Relaxed structures from a DFT study of one Xe atom in organosilicate glass (SiCOH) with one methyl group to each Si (modelled as Si22C22O33H66)

They can include metastable forms, forms that only their symmetry keeps from distorting, and reference structures, such as a clean host or a free molecule. Many lattices were held, and may come from another functional. Learned potentials proposed many of the starting structures, and made any amorphous part.

A cell of the film (22 C, 66 H, 33 O and 22 Si atoms), relaxed in r2SCAN+rVV10:
143
Lattice="11.0894 -0.0019 -0.0105 -0.0254 12.0279 0.3979 -0.02 0.3939 12.4046" pbc="T T T"
Si 4.732 3.522 0.128
C 5.838 2.052 0.174
H 0.973 1.747 0.263
O 1.326 7.092 0.307
C 0.8 2.821 0.376
O 5.563 4.849 0.597
H 10.845 2.954 0.658
O 6.154 7.37 0.975
Si 6.35 8.998 1.099
H 6.207 1.876 1.189
O 3.491 3.321 1.161
O 3.681 6.58 1.266
H 3.971 9.508 1.441
Si 5.23 6.153 1.518
Si 1.948 3.488 1.647
Si 2.102 6.576 1.647
H 8.953 2.492 1.875
H 9.408 4.207 1.859
H 10.059 7.127 1.898
O 7.738 9.258 1.931
O 1.634 5.055 1.981
C 4.892 9.717 1.998
H 4.985 10.803 2.101
H 10.616 12.05 2.118
H 7.731 3.735 2.168
H 8.521 6.311 2.199
H 0.863 10.901 2.205
C 8.776 3.463 2.353
C 9.281 6.957 2.646
H 0.984 0.402 2.708
H 2.013 8.717 2.844
C 0.288 11.626 2.793
H 7.451 12.043 2.877
O 1.79 2.673 3.044
H 4.783 9.294 3.003
C 1.787 7.674 3.087
Si 8.536 8.554 3.161
C 5.485 5.774 3.304
H 0.755 7.633 3.442
H 6.1 0.561 3.461
H 9.725 6.421 3.487
H 4.865 4.913 3.585
H 6.522 5.537 3.561
O 9.71 9.542 3.654
H 5.184 6.623 3.928
H 2.44 7.39 3.921
C 6.979 11.973 3.864
H 6.675 10.931 4.004
Si 9.126 3.36 4.162
Si 10.565 10.8 4.212
O 10.72 3.269 4.443
O 7.454 8.33 4.366
Si 1.199 2.892 4.55
Si 8.158 0.478 4.799
O 8.355 2.084 4.785
O 8.553 4.678 4.919
H 2.103 5.16 4.878
O 9.587 11.815 5.016
H 3.84 11.876 4.989
H 4.426 1.457 5.066
O 1.356 1.474 5.328
O 0.58 10.234 5.27
C 4.024 0.511 5.449
C 2.159 4.209 5.418
H 3.215 3.925 5.487
H 10.374 7.341 5.575
H 0.102 5.782 5.752
Si 7.339 8.16 5.979
H 4.9 8.027 6.148
C 10.428 6.428 6.179
H 5.457 9.714 6.217
Si 2.439 0.795 6.341
Si 8.811 5.54 6.272
H 1.799 4.362 6.441
O 7.581 6.606 6.403
H 1.757 7.864 6.353
C 5.674 8.692 6.545
H 4.768 12.096 6.487
O 8.521 9.073 6.626
O 7.499 12.106 6.638
Si 0.939 10.125 6.853
C 1.938 8.603 7.139
H 3.006 8.837 7.147
H 10.766 6.71 7.181
O 1.792 11.433 7.305
O 8.775 4.529 7.543
O 2.7 1.787 7.607
H 5.608 8.665 7.639
O 10.666 10.11 7.732
H 3.231 6.071 7.898
H 4.594 4.951 8.031
Si 9.191 9.535 8.022
O 9.014 1.181 8.128
H 1.677 8.146 8.097
Si 7.784 12.163 8.235
H 5.86 1.542 8.293
C 3.965 5.649 8.593
C 6.264 0.614 8.715
O 8.27 10.676 8.713
O 0.387 1.764 8.845
H 4.603 6.465 8.946
Si 1.965 2.063 9.038
O 9.247 8.274 9.02
H 5.467 11.87 9.021
Si 8.879 4.607 9.168
Si 9.945 1.71 9.352
O 2.141 3.634 9.412
O 9.938 5.785 9.549
H 6.832 5.9 9.542
H 6.51 4.166 9.633
O 9.459 3.209 9.746
H 3.311 8.647 9.691
H 6.442 0.778 9.783
C 7.23 4.945 9.904
Si 3.103 4.808 9.987
Si 9.957 7.308 10.113
C 2.721 0.957 10.306
O 0.426 7.766 10.253
H 3.803 1.121 10.352
H 2.526 11.941 10.417
C 9.792 0.606 10.822
O 2.188 5.862 10.826
C 3.098 8.583 10.762
O 4.157 4.123 11.021
H 7.274 4.995 10.997
H 10.077 11.612 10.975
Si 1.738 7.396 11.135
H 2.838 9.587 11.114
H 8.759 0.559 11.185
H 5.599 10.086 11.246
H 2.311 1.11 11.308
H 4.012 8.271 11.279
H 7.338 9.748 11.25
H 10.415 0.965 11.646
H 8.002 7.267 11.606
C 9.081 7.404 11.717
H 0.916 3.696 11.807
C 6.517 10.169 11.838
H 6.686 2.587 11.924
H 6.723 11.237 11.972
H 9.25 8.362 12.219
H 5.284 1.547 12.254
H 9.449 6.613 12.378

A cell of the film with one added Xe (22 C, 66 H, 33 O, 22 Si and 1 Xe atoms), relaxed in r2SCAN+rVV10:
144
Lattice="11.7805 -0.0868 0.4694 -0.0951 12.0112 -0.5051 0.4679 -0.5009 11.1745" pbc="T T T"
O 0.986 5.594 0.277
O 10.802 7.236 0.276
O 0.879 10.753 0.278
H 9.749 3.293 0.397
C 10.506 0.251 0.563
H 10.95 1.25 0.55
H 7.838 9.52 0.573
Si 2.469 10.814 0.639
H 9.338 4.949 0.85
Si 2.518 5.677 0.85
H 2.743 1.231 0.874
H 5.512 8.89 0.974
C 8.682 9.006 1.043
H 7.197 11.72 1.064
O 6.938 2.77 1.161
C 9.531 3.948 1.249
O 2.811 7.231 1.189
H 4.219 0.533 1.51
H 10.175 0.049 1.587
C 3.128 0.497 1.587
H 8.278 8.161 1.61
H 9.146 9.701 1.746
H 10.442 4.006 1.847
H 5.654 7.357 1.843
C 5.271 8.382 1.914
O 2.748 9.782 1.865
H 0.703 1.386 2.087
H 2.67 3.546 2.096
Si 8.086 3.3 2.208
Si 3.442 8.341 2.209
C 2.796 4.608 2.326
H 6.001 0.539 2.43
H 6.363 10.906 2.41
C 6.842 -0.148 2.557
H 2.843 0.803 2.597
H 3.84 4.741 2.639
H 0.588 3.046 2.704
H 5.812 8.882 2.723
C 0.188 2.034 2.799
H 7.052 5.465 2.844
H 10.91 1.975 2.997
H 11.23 9.224 2.978
O 8.578 2.019 3.107
H 2.152 4.858 3.175
C 7.262 4.513 3.344
O 9.225 11.658 3.465
Si 8.038 0.616 3.718
H 6.308 4.09 3.68
H 9.766 8.587 3.748
C 10.652 9.206 3.909
C 3.046 7.89 3.959
H 1.966 7.781 4.112
H 3.392 11.124 4.122
H 7.86 4.716 4.237
H 3.52 6.939 4.223
Xe 10.892 5.627 4.261
H 4.689 0.398 4.447
Si 0.318 1.407 4.515
Si 10.25 10.9 4.481
H 3.413 8.645 4.663
H 11.264 8.717 4.674
H 4.016 4.774 5.012
H 7.537 8.765 4.969
O 11.728 -0.267 5.067
O 7.294 0.888 5.142
O 1.814 1.582 5.114
C 4.077 -0.142 5.175
H 1.368 9.79 5.386
H 6.679 10.261 5.372
H 4.657 11.348 5.356
H 1.152 4.312 5.722
H 5.521 5.432 5.68
C 7.178 9.385 5.801
O 11.036 2.136 5.899
C 4.552 4.995 5.94
O 9.569 10.884 5.97
Si 2.963 0.991 6.103
H 7.931 6.464 6.313
H 6.433 8.802 6.349
H 1.739 5.838 6.4
C 1.025 9.655 6.417
O 6.297 2.913 6.521
H 3.976 5.741 6.492
Si 7.232 1.601 6.583
O 3.736 2.291 6.682
C 1.305 4.865 6.652
H 1.118 8.596 6.676
Si 4.822 3.466 6.933
H 11.742 9.82 6.92
Si 8.597 9.924 6.858
O 8.687 2.044 7.08
H 2.036 4.306 7.243
Si 10.263 2.32 7.311
O 2.279 0.202 7.354
H 8.3 5.134 7.413
C 8.072 6.201 7.368
O 9.483 8.67 7.374
Si 1.96 10.757 7.549
O 6.565 0.558 7.636
O 10.404 3.888 7.715
O 10.895 6.473 7.746
H 5.2 7.784 7.823
H 7.126 6.37 7.889
O 3.415 10.106 7.904
Si 11.526 5.001 8.074
Si 9.463 7.194 8.062
O 8.094 10.77 8.163
H 10.822 0.19 8.387
O 4.769 3.829 8.515
H 1.399 7.618 8.62
C 10.902 1.248 8.651
H 7.425 3.734 8.846
C 5.317 8.163 8.842
H 11.948 1.459 8.893
O 1.154 11.019 8.936
Si 6.978 -0.211 9.008
H 2.711 6.473 8.976
H 6.389 8.234 9.061
Si 4.502 9.804 9.075
O 5.606 10.999 9.055
H 1.911 2.983 9.287
H 2.769 1.44 9.405
C 1.903 7.066 9.42
H 4.89 7.417 9.52
H 10.303 1.411 9.552
O 11.822 4.863 9.676
O 9.367 7.371 9.679
C 2.644 2.419 9.873
C 7.777 3.702 9.879
H 8.868 3.658 9.858
Si 4.233 3.342 9.975
O 7.464 0.852 10.123
H 2.355 7.793 10.1
H 7.488 4.651 10.349
Si 0.704 5.971 10.298
O 11.256 9.114 10.333
O 3.783 9.809 10.522
O 5.377 2.406 10.663
Si 12.076 10.471 10.705
Si 7.002 2.288 10.767
H 2.201 2.277 10.866
O 4.025 4.703 10.855
Si 10.294 7.928 10.905
H 10.094 -0.247 11.085

A cell of the film with one added Xe (22 C, 66 H, 33 O, 22 Si and 1 Xe atoms), relaxed in r2SCAN+rVV10:
144
Lattice="11.7805 -0.0868 0.4694 -0.0951 12.0112 -0.5051 0.4679 -0.5009 11.1745" pbc="T T T"
O 1.052 5.582 0.086
O 0.812 11.068 0.177
Xe 6.302 6.898 0.413
Si 2.59 5.538 0.641
Si 2.347 10.757 0.612
H 8.128 9.64 0.719
H 7.346 11.801 1.021
O 3.052 7.034 1.077
C 9.023 9.119 1.069
H 3.481 0.962 1.2
O 7.338 2.788 1.238
H 10.354 3.66 1.259
H 9.965 0.06 1.406
H 9.443 5.168 1.377
O 2.278 9.491 1.625
H 2.619 3.316 1.73
H 8.705 8.307 1.727
H 9.606 9.826 1.663
H 4.138 11.823 1.794
C 3.27 0.17 1.926
H 0.785 1.313 1.94
C 9.719 4.258 1.921
C 2.794 4.351 2.038
H 6.124 0.607 2.346
Si 2.864 8.121 2.287
H 6.433 10.943 2.288
H 3.83 4.412 2.396
C 6.944 -0.101 2.494
H 0.444 2.965 2.496
Si 8.21 3.358 2.499
H 5.175 9.035 2.496
C 0.171 1.913 2.613
H 2.726 0.597 2.77
H 10.909 1.723 2.778
H 10.334 4.564 2.775
H 2.131 4.558 2.883
H 0.78 6.998 3.037
H 6.961 5.411 3.064
C 4.48 8.475 3.129
H 11.281 9.049 3.196
O 8.635 2.034 3.37
H 4.977 7.545 3.432
O 9.285 11.579 3.419
C 1.693 7.378 3.508
C 7.147 4.448 3.551
Si 8.097 0.554 3.763
H 6.183 3.973 3.756
H 9.697 8.586 3.836
H 2.203 6.534 3.985
H 4.308 9.063 4.038
C 10.62 9.126 4.064
H 1.407 8.067 4.303
H 3.521 11.218 4.25
Si 0.31 1.401 4.364
H 4.785 0.515 4.53
H 7.628 4.636 4.518
Si 10.278 10.876 4.504
H 7.528 8.984 4.816
O 1.817 1.653 4.918
H 11.097 8.619 4.906
H 4.169 5.042 5.032
O 11.754 -0.276 5.052
O 7.335 0.633 5.205
H 0.815 4.998 5.207
C 4.14 0.025 5.263
H 1.407 9.932 5.348
H 6.551 10.318 5.425
H 4.681 11.604 5.536
O 11.025 2.18 5.698
C 7.152 9.456 5.731
H 5.61 5.625 5.885
Si 2.913 1.166 6.015
C 4.641 5.135 6.015
O 9.56 10.957 5.975
O 6.189 2.782 6.176
C 1.187 5.05 6.236
H 6.495 8.735 6.225
H 1.828 5.933 6.314
H 1.794 4.159 6.418
H 7.736 6.537 6.447
C 1.118 9.751 6.388
Si 7.224 1.588 6.5
O 3.592 2.52 6.602
H 4.014 5.784 6.633
H 1.383 8.722 6.649
Si 4.874 3.494 6.817
Si 8.556 9.982 6.812
O 8.656 2.205 6.865
H 11.809 9.746 6.922
Si 10.249 2.4 7.105
O 2.15 0.404 7.229
O 9.428 8.711 7.302
H 8.264 5.184 7.45
O 10.432 3.961 7.505
C 8.003 6.245 7.469
Si 1.926 10.985 7.486
H 5.001 8.063 7.623
O 6.621 0.734 7.746
O 10.851 6.549 7.654
Si 11.543 5.084 7.851
O 3.415 10.468 7.9
H 11.047 0.283 8.036
Si 9.436 7.262 8.037
H 7.116 6.367 8.098
O 8.036 10.782 8.138
C 10.863 1.286 8.426
O 5.11 3.681 8.41
H 1.571 7.695 8.512
C 5.247 8.387 8.639
H 6.336 8.455 8.726
H 2.848 6.486 8.794
O 1.065 11.26 8.828
H 11.796 1.654 8.865
H 8.224 3.573 8.897
Si 7.02 -0.126 9.069
Si 4.464 10.007 9.051
H 10.122 1.196 9.224
H 2.443 2.267 9.186
O 5.604 11.171 9.151
C 2.059 7.077 9.272
H 4.909 7.607 9.326
O 11.976 4.888 9.418
H 3.666 1.022 9.454
O 9.416 7.5 9.646
C 3.27 1.968 9.835
Si 4.586 3.252 9.888
H 9.556 3.214 10.002
C 8.506 3.518 9.95
H 2.533 7.745 9.996
Si 0.826 5.971 10.082
O 7.637 0.834 10.21
O 11.397 9.175 10.193
H 8.447 4.528 10.36
O 3.7 9.878 10.473
O 4.027 4.61 10.582
Si 12.016 10.634 10.578
O 5.854 2.711 10.743
H 2.856 1.78 10.832
Si 7.43 2.334 10.844
Si 10.448 7.998 10.807
H 9.902 -0.327 10.892
O 11.403 6.746 11.234
H 11.094 0.819 11.531
C 10.762 -0.223 11.56

A cell of the film with one added Xe (22 C, 66 H, 33 O, 22 Si and 1 Xe atoms), relaxed in r2SCAN+rVV10:
144
Lattice="11.7805 -0.0868 0.4694 -0.0951 12.0112 -0.5051 0.4679 -0.5009 11.1745" pbc="T T T"
O 1.003 5.647 0.265
O 10.801 7.266 0.262
O 0.86 10.769 0.272
H 9.732 3.297 0.365
H 10.93 1.274 0.549
H 7.819 9.533 0.541
C 10.489 0.274 0.567
Si 2.448 10.824 0.643
H 9.34 4.956 0.822
Si 2.541 5.699 0.822
H 2.747 1.242 0.894
C 8.657 9.019 1.021
H 7.216 11.779 1.017
O 6.933 2.772 1.137
C 9.525 3.952 1.218
O 2.89 7.244 1.156
H 5.581 8.813 1.245
H 10.166 0.073 1.594
C 3.111 0.501 1.612
H 4.203 0.527 1.556
H 8.247 8.173 1.583
H 9.112 9.715 1.729
H 10.44 4 1.812
O 2.709 9.782 1.861
H 0.675 1.388 2.079
H 2.654 3.56 2.055
Si 8.078 3.313 2.181
C 5.224 8.423 2.204
C 2.789 4.619 2.296
H 5.64 7.416 2.33
Si 3.376 8.344 2.263
H 6.412 10.896 2.335
H 5.992 0.526 2.405
C 6.856 -0.135 2.513
H 2.81 0.805 2.618
H 3.828 4.737 2.63
H 0.587 3.045 2.706
C 0.175 2.037 2.801
H 7.064 5.492 2.789
H 10.895 1.993 3.011
H 5.627 9.049 3.006
H 11.216 9.218 2.994
O 8.567 2.042 3.096
H 2.131 4.869 3.133
C 7.243 4.537 3.297
O 9.22 11.679 3.449
H 6.273 4.13 3.604
Si 8.03 0.632 3.693
H 9.721 8.61 3.728
C 10.615 9.211 3.911
H 1.707 7.778 4.007
C 2.798 7.855 3.951
H 7.818 4.734 4.208
Xe 10.828 5.616 4.242
H 3.221 6.883 4.226
H 3.387 11.072 4.15
H 4.701 0.325 4.449
Si 0.324 1.404 4.513
Si 10.226 10.912 4.475
H 3.127 8.576 4.707
H 11.196 8.711 4.692
H 7.526 8.774 4.941
H 3.978 4.778 5
O 11.709 -0.264 5.073
O 7.275 0.894 5.112
O 1.834 1.551 5.081
C 4.08 -0.19 5.188
H 1.283 9.841 5.387
H 6.649 10.252 5.363
H 4.65 11.308 5.384
H 5.501 5.428 5.632
H 1.118 4.373 5.676
C 7.159 9.377 5.781
O 11.078 2.154 5.918
C 4.537 4.995 5.915
O 9.532 10.9 5.959
Si 2.973 0.973 6.088
H 7.932 6.459 6.295
H 6.422 8.777 6.321
H 1.758 5.839 6.433
C 0.974 9.686 6.425
O 6.305 2.929 6.495
H 3.978 5.743 6.481
Si 7.233 1.613 6.553
O 3.752 2.279 6.645
C 1.291 4.87 6.634
H 1.077 8.622 6.66
Si 8.571 9.924 6.843
Si 4.822 3.465 6.903
O 8.696 2.055 7.029
H 11.692 9.846 6.964
H 2.003 4.255 7.193
Si 10.265 2.328 7.308
O 2.279 0.211 7.351
H 8.284 5.14 7.414
C 8.063 6.208 7.354
O 9.469 8.677 7.355
O 6.57 0.574 7.611
Si 1.936 10.771 7.55
O 10.399 3.893 7.73
O 10.885 6.48 7.729
H 5.195 7.801 7.835
H 7.114 6.39 7.866
O 3.379 10.094 7.905
Si 9.454 7.202 8.046
Si 11.521 5.012 8.067
O 8.057 10.757 8.153
H 10.812 0.189 8.373
O 4.762 3.82 8.487
H 1.392 7.665 8.606
C 10.868 1.245 8.655
H 7.408 3.733 8.821
H 11.901 1.467 8.938
C 5.316 8.192 8.85
O 1.138 11.051 8.938
Si 6.958 -0.201 8.985
H 2.709 6.525 8.956
O 5.564 11.036 9.022
H 6.388 8.279 9.059
Si 4.48 9.823 9.072
H 1.895 3.001 9.283
H 2.741 1.45 9.388
C 1.899 7.114 9.403
H 10.234 1.386 9.536
H 4.904 7.447 9.54
O 11.834 4.894 9.667
O 9.362 7.382 9.663
H 8.85 3.671 9.837
C 2.63 2.429 9.859
Si 4.226 3.34 9.948
C 7.758 3.706 9.855
O 7.457 0.854 10.102
H 2.35 7.84 10.084
H 7.46 4.654 10.322
Si 0.709 6.011 10.283
O 11.234 9.144 10.321
O 3.773 9.838 10.525
O 5.365 2.401 10.64
Si 6.99 2.29 10.744
Si 12.058 10.497 10.703
O 4.03 4.706 10.821
H 2.197 2.288 10.857
Si 10.281 7.948 10.89
H 10.072 -0.228 11.096

A cell of the film with one added Xe (22 C, 66 H, 33 O, 22 Si and 1 Xe atoms), relaxed in r2SCAN+rVV10:
144
Lattice="11.7805 -0.0868 0.4694 -0.0951 12.0112 -0.5051 0.4679 -0.5009 11.1745" pbc="T T T"
H 1.799 2.433 0.153
O 3.751 4.681 0.278
O 0.837 10.703 0.337
C 10.412 0.082 0.548
H 10.891 1.065 0.497
Si 2.548 5.745 0.516
H 9.584 4.724 0.705
O 3.198 7.217 0.704
H 5.574 9.415 0.724
Si 2.4 10.752 0.784
H 10.447 3.194 0.904
H 8.282 6.919 1.002
C 9.029 7.708 1.134
H 5.975 7.754 1.175
O 7.319 2.799 1.287
H 7.209 11.68 1.252
C 9.9 3.976 1.44
H 8.504 8.621 1.435
H 2.83 1.177 1.489
C 5.463 8.663 1.512
H 10.04 -0.061 1.569
H 0.926 4.419 1.752
O 2.693 9.538 1.827
C 1.472 5.345 1.944
H 9.693 7.407 1.947
Si 3.695 8.248 1.88
C 2.997 0.295 2.106
H 0.237 1.28 2.139
H 10.601 4.482 2.108
H 0.734 6.146 2.08
H 4.073 0.224 2.292
H 6.106 0.811 2.368
Si 8.423 3.346 2.361
H 5.987 9.025 2.402
H 6.171 11.224 2.62
C 6.819 0.039 2.667
H 1.265 2.584 2.756
C 0.318 2.061 2.9
H 2.02 5.227 2.878
H 7.196 5.451 2.894
H 10.991 9.136 3.022
H 2.507 0.438 3.071
H 11.276 2.672 3.222
O 8.783 2.058 3.307
Xe 4.368 3.327 3.418
C 7.77 4.702 3.452
C 3.541 7.53 3.582
O 9.11 11.597 3.57
H 4.063 6.572 3.678
Si 8.052 0.711 3.852
H 8.621 5.216 3.917
H 2.492 7.384 3.859
H 9.601 8.535 3.951
C 10.514 9.134 4.009
H 7.138 4.32 4.26
H 3.981 8.224 4.309
Si 10.189 10.863 4.543
H 3.425 11.125 4.497
O 11.599 11.668 4.508
Si 0.235 1.344 4.589
H 11.195 8.647 4.715
H 4.643 0.47 4.815
H 11.798 4.862 4.883
H 7.413 9.003 4.903
H 1.347 5.904 5.09
O 7.28 1.044 5.254
O 1.659 1.547 5.332
H 1.353 4.142 5.26
C 0.71 5.029 5.257
H 1.324 10.14 5.318
H 6.615 10.499 5.41
C 4.023 -0.07 5.536
H 4.5 5.31 5.744
C 7.089 9.582 5.775
H 4.589 11.501 5.784
O 10.826 1.963 5.906
O 9.578 10.943 6.059
H 7.743 6.391 6.232
H 1.926 8.712 6.175
H 6.33 8.992 6.297
C 1.318 9.614 6.278
Si 2.801 1.035 6.365
H 0.285 9.302 6.472
Si 7.138 1.736 6.703
O 6.06 2.94 6.669
C 4.26 5.136 6.795
O 3.485 2.377 6.95
H 3.195 5.335 6.946
Si 8.533 9.985 6.861
O 8.555 2.309 7.185
Si 10.165 2.4 7.322
Si 4.65 3.426 7.348
Si 11.592 5.115 7.315
C 7.97 6.162 7.28
O 9.349 8.659 7.276
H 8.173 5.09 7.351
H 4.829 5.851 7.397
O 10.833 6.556 7.382
O 10.46 3.982 7.532
O 2.08 0.246 7.595
Si 1.938 10.719 7.629
O 6.61 0.642 7.78
H 7.079 6.378 7.875
Si 9.399 7.157 7.877
H 5.319 8.046 7.929
O 0.867 5.095 8.079
O 3.461 10.309 8.053
H 2.853 7.379 8.236
O 8.077 10.752 8.223
H 1.273 8.177 8.3
H 10.581 0.363 8.625
C 10.792 1.43 8.743
H 11.876 1.544 8.845
C 1.983 7.576 8.868
O 0.969 10.697 8.93
O 4.787 3.432 8.964
H 7.355 3.766 9.022
C 5.377 8.364 8.973
Si 7.07 -0.141 9.129
Si 4.544 9.996 9.223
O 5.662 11.176 9.239
H 6.436 8.421 9.252
Si 1.166 6.024 9.378
O 9.394 7.263 9.501
H 2.135 2.341 9.613
H 4.91 7.586 9.587
H 10.319 1.765 9.67
H 2.309 8.15 9.739
C 7.746 3.743 10.04
H 8.836 3.825 9.976
H 2.999 0.88 10.1
O 7.75 0.861 10.204
O 2.131 5.16 10.335
C 2.802 1.921 10.372
Si 4.358 2.906 10.441
H 7.37 4.636 10.556
O 11.558 6.25 10.64
O 11.185 8.86 10.643
O 3.796 10.018 10.65
Si 10.435 7.428 10.743
Si 11.98 10.268 10.789
Si 7.224 2.225 10.949
H 10.026 -0.413 11.039
O 5.607 2.053 11.031

A cell of the film with one added Xe (22 C, 66 H, 33 O, 22 Si and 1 Xe atoms), relaxed in r2SCAN+rVV10:
144
Lattice="11.7805 -0.0868 0.4694 -0.0951 12.0112 -0.5051 0.4679 -0.5009 11.1745" pbc="T T T"
O 1.121 5.816 0.201
O 10.791 7.287 0.267
O 0.952 10.628 0.329
H 9.903 3.356 0.376
Si 2.73 5.791 0.512
H 11.397 1.369 0.685
H 9.353 4.998 0.739
H 7.602 9.156 0.716
C 10.813 0.449 0.788
Si 2.506 10.882 0.758
O 3.23 7.291 0.882
O 6.833 3.026 1.045
H 7.314 11.497 0.997
H 2.455 1.29 1.218
C 9.557 4.016 1.178
C 8.524 8.765 1.154
H 2.962 3.547 1.506
H 8.278 7.836 1.68
C 3.1 4.578 1.848
O 2.887 9.75 1.849
H 10.582 0.32 1.85
C 2.903 0.564 1.905
H 3.98 0.761 1.911
H 10.393 4.145 1.876
H 8.879 9.492 1.887
C 6.816 11.715 1.947
H 5.717 8.506 1.955
Si 8.08 3.357 2.077
H 6.051 0.343 2.224
H 4.148 4.671 2.155
Si 3.311 8.223 2.229
H 0.759 2.177 2.363
H 6.45 10.778 2.374
H 2.473 4.717 2.73
O 8.531 1.977 2.846
C 5.073 8.218 2.794
H 2.524 0.744 2.911
H 7.057 5.456 2.882
H 1.126 7.39 2.962
H 11.165 9.275 2.972
H 5.38 7.218 3.121
C 0.24 2.509 3.263
C 7.489 4.564 3.35
H 10.945 2.411 3.52
H 0.53 3.545 3.464
C 2.092 7.555 3.454
O 9.259 11.733 3.46
Si 8.048 0.611 3.575
H 5.254 8.914 3.619
H 2.429 6.603 3.875
H 9.746 8.685 3.857
C 10.657 9.287 3.943
H 6.737 4.117 4.005
H 8.322 4.885 3.986
H 4.609 11.671 3.994
H 3.224 10.598 4.221
H 4.321 3.174 4.288
H 1.932 8.24 4.288
Si 10.305 11.01 4.482
Si 0.542 1.456 4.74
H 11.308 8.795 4.672
C 3.925 11.258 4.743
H 4.822 4.797 4.768
O 11.786 -0.155 4.983
O 7.267 0.973 4.96
H 7.558 8.894 5.049
O 2.116 1.371 5.136
C 4.23 3.935 5.074
H 3.181 4.225 5.12
H 6.883 10.512 5.31
H 4.514 10.661 5.447
H 0.942 5.024 5.453
H 1.216 9.819 5.497
C 7.268 9.62 5.817
O 9.694 11.03 6.006
Si 3.13 0.583 6.143
Xe 4.371 7.209 6.31
Si 7.408 1.681 6.404
O 6.47 2.995 6.441
H 7.738 6.781 6.392
H 6.445 9.184 6.386
O 11.542 2.035 6.452
C 1.209 4.941 6.512
C 1.096 9.446 6.52
Si 4.852 3.139 6.611
H 1.443 8.411 6.551
O 4.178 1.667 6.731
O 8.926 2.108 6.691
H 1.636 3.948 6.68
H 1.978 5.686 6.73
Si 8.697 10.083 6.891
H 8.342 5.318 7.17
H 11.804 9.354 7.207
O 2.287 -0.007 7.403
C 8.043 6.353 7.353
O 9.535 8.79 7.392
O 6.857 0.654 7.518
Si 10.331 2.368 7.46
O 10.868 6.561 7.727
Si 1.986 10.579 7.665
O 10.393 3.966 7.763
O 4.597 3.875 8.039
Si 11.518 5.1 8.044
H 7.167 6.333 8.006
Si 9.455 7.307 8.062
O 3.454 9.982 8.07
O 8.195 10.883 8.23
H 6.271 8.287 8.469
H 1.26 7.892 8.632
H 7.548 3.87 8.69
H 10.647 0.32 8.751
Si 7.079 -0.06 8.949
H 2.674 6.859 8.919
O 5.617 11.227 8.871
C 10.575 1.386 8.985
H 1.861 2.968 9.04
O 1.123 10.898 9
H 2.773 1.464 9.249
Si 4.621 9.988 9.206
C 5.631 8.455 9.336
H 11.524 1.686 9.443
C 1.826 7.359 9.4
H 5.034 7.555 9.515
C 2.64 2.478 9.634
Si 4.199 3.456 9.568
O 11.932 4.996 9.621
H 9.778 1.517 9.718
O 9.362 7.461 9.68
C 7.815 3.878 9.752
H 8.904 3.867 9.826
O 7.478 1.025 10.079
H 2.225 8.092 10.105
H 7.462 4.831 10.165
H 6.293 8.586 10.202
O 5.382 2.616 10.322
O 4.006 4.884 10.332
Si 0.742 6.137 10.251
Si 6.981 2.491 10.622
O 11.067 9.271 10.585
O 3.925 10.229 10.636
H 2.262 2.414 10.661
Si 12.106 10.493 10.848
Si 10.208 7.952 10.987
H 10.339 0.085 11.425
